Relaxed structures from a DFT study of these cases:
- the etch step (*Ge)2(*GeH)SiH + F2(g) → (*Ge)2SiHF + *GeHF (F2 breaking the Si-Ge dimer bond) on Si0.5Ge0.5(100)-(2×1), with one H on each dimer atom
- the etch step F2(g) → 2 F (together on the site's own Si), with the surface's Ge-Si and Si-H parted (the first reaction of F2 near the Si-Ge dimer bond of (*Ge)2(*GeH)SiH) on Si0.5Ge0.5(100)-(2×1), with one H on each dimer atom

They can include metastable forms and reference structures, such as a clean host or a free molecule. Learned potentials proposed many of the starting structures, and made any amorphous part.

A slab (F2Ge28H24Si28), relaxed in r2SCAN+rVV10 with the first 32 atoms held:
82
Lattice="11.0667 0 0 0 11.0667 0 0 0 25" pbc="T T F"
H 3.598 0.842 6.015
H 9.121 0.841 6.005
H 4.704 1.916 6.021
H 10.257 1.954 6.036
H 0.807 3.582 6.037
H 6.372 3.599 6.016
H 1.93 4.685 6.029
H 7.483 4.721 6.046
H 9.133 6.326 6.044
H 3.584 6.371 6
H 4.724 7.489 6.036
H 10.237 7.505 6.044
H 0.831 9.102 6.049
H 6.342 9.119 6.042
H 1.928 10.234 6.016
H 7.467 10.225 6.018
Ge 2.767 0 6.959
Ge 8.3 0 6.959
Si 0 2.767 6.959
Ge 5.533 2.767 6.959
Ge 2.767 5.533 6.959
Si 8.3 5.533 6.959
Si 0 8.3 6.959
Si 5.533 8.3 6.959
Si 1.383 1.383 8.343
Ge 6.917 1.383 8.343
Si 4.15 4.15 8.343
Ge 9.683 4.15 8.343
Si 1.383 6.917 8.343
Si 6.917 6.917 8.343
Ge 4.15 9.683 8.343
Ge 9.683 9.683 8.343
Si 2.727 2.804 9.673
Si 0.054 5.509 9.702
Ge 5.55 5.529 9.722
Ge 2.737 8.286 9.741
Si 8.253 8.308 9.689
Si 5.549 11.047 9.716
Ge 0.003 0.027 9.76
Ge 8.325 2.758 9.785
Ge 4.118 1.382 10.987
Ge 9.663 6.899 10.977
Si 1.372 4.125 11.132
Si 6.953 4.183 11.097
Si 1.374 9.679 11.094
Si 9.709 1.394 11.187
Ge 4.167 6.928 11.182
Ge 6.904 9.669 11.176
Ge 5.54 2.778 12.366
Si 8.322 5.574 12.406
Ge 11.012 8.285 12.415
Si 2.766 11.05 12.36
Si 0.029 2.731 12.538
Ge 8.336 0.03 12.615
Ge 2.758 5.505 12.578
Si 5.508 8.307 12.624
Si 1.457 1.292 13.809
Ge 9.654 4.185 13.841
Si 6.944 6.841 13.84
Si 4.081 9.786 13.848
Ge 6.816 1.44 13.941
Ge 4.223 4.083 13.933
Ge 1.328 6.974 13.925
Si 9.778 9.671 13.905
Si 4.985 0.467 15.128
Ge 3.255 2.187 15.123
Si 6.059 5.067 15.119
Ge 2.27 8.881 15.134
Si 0.521 10.606 15.079
Ge 7.778 3.318 15.165
Si 0.09 5.414 15.215
Ge 8.234 8.359 15.176
F 6.992 9.57 15.59
H 1.043 4.457 15.846
F 10.364 6.119 16.427
H 5.264 0.126 16.546
H 5.717 5.482 16.51
H 0.171 11.018 16.469
H 2.812 2.543 16.55
H 8.188 2.982 16.607
H 8.662 7.883 16.562
H 2.661 8.537 16.578

A slab (F2Ge28H24Si28), relaxed in r2SCAN+rVV10 with the first 32 atoms held:
82
Lattice="11.0667 0 0 0 11.0667 0 0 0 25" pbc="T T F"
H 3.598 0.842 6.015
H 9.121 0.841 6.005
H 4.704 1.916 6.021
H 10.257 1.954 6.036
H 0.807 3.582 6.037
H 6.372 3.599 6.016
H 1.93 4.685 6.029
H 7.483 4.721 6.046
H 9.133 6.326 6.044
H 3.584 6.371 6
H 4.724 7.489 6.036
H 10.237 7.505 6.044
H 0.831 9.102 6.049
H 6.342 9.119 6.042
H 1.928 10.234 6.016
H 7.467 10.225 6.018
Ge 2.767 0 6.959
Ge 8.3 0 6.959
Si 0 2.767 6.959
Ge 5.533 2.767 6.959
Ge 2.767 5.533 6.959
Si 8.3 5.533 6.959
Si 0 8.3 6.959
Si 5.533 8.3 6.959
Si 1.383 1.383 8.343
Ge 6.917 1.383 8.343
Si 4.15 4.15 8.343
Ge 9.683 4.15 8.343
Si 1.383 6.917 8.343
Si 6.917 6.917 8.343
Ge 4.15 9.683 8.343
Ge 9.683 9.683 8.343
Si 2.721 2.81 9.677
Si 0.054 5.509 9.707
Ge 5.555 5.524 9.723
Ge 2.734 8.284 9.738
Si 8.256 8.305 9.69
Si 5.546 11.05 9.711
Ge 0.007 0.022 9.761
Ge 8.327 2.759 9.783
Ge 4.115 1.384 10.981
Ge 9.664 6.899 10.987
Si 1.368 4.129 11.146
Si 6.965 4.185 11.103
Si 1.37 9.667 11.101
Si 9.722 1.406 11.178
Ge 4.154 6.914 11.171
Ge 6.9 9.671 11.165
Ge 5.537 2.781 12.358
Si 8.325 5.579 12.425
Ge 11.009 8.277 12.437
Si 2.76 11.052 12.352
Ge 8.338 0.043 12.584
Si 0.018 2.742 12.557
Ge 2.745 5.518 12.595
Si 5.489 8.304 12.594
Si 1.46 1.289 13.812
Si 6.912 6.855 13.82
Si 4.069 9.772 13.827
Ge 6.83 1.449 13.921
Ge 4.224 4.079 13.931
Ge 9.653 4.206 13.891
Si 9.762 9.696 13.887
Ge 1.307 6.97 13.978
Si 5.005 0.446 15.091
Ge 3.273 2.168 15.128
Si 6.05 5.076 15.12
Ge 8.301 8.287 15.133
Ge 2.263 8.888 15.142
Si 0.512 10.608 15.082
Ge 7.765 3.324 15.178
H 1.34 4.185 15.229
Si 0.274 5.23 15.233
F 9.389 7.163 15.966
H 7.55 8.988 16.277
H 5.364 0.028 16.478
H 5.697 5.493 16.507
H 0.163 11.026 16.471
H 2.858 2.499 16.568
H 8.147 2.97 16.622
H 2.671 8.573 16.588
F 11.051 5.427 16.789
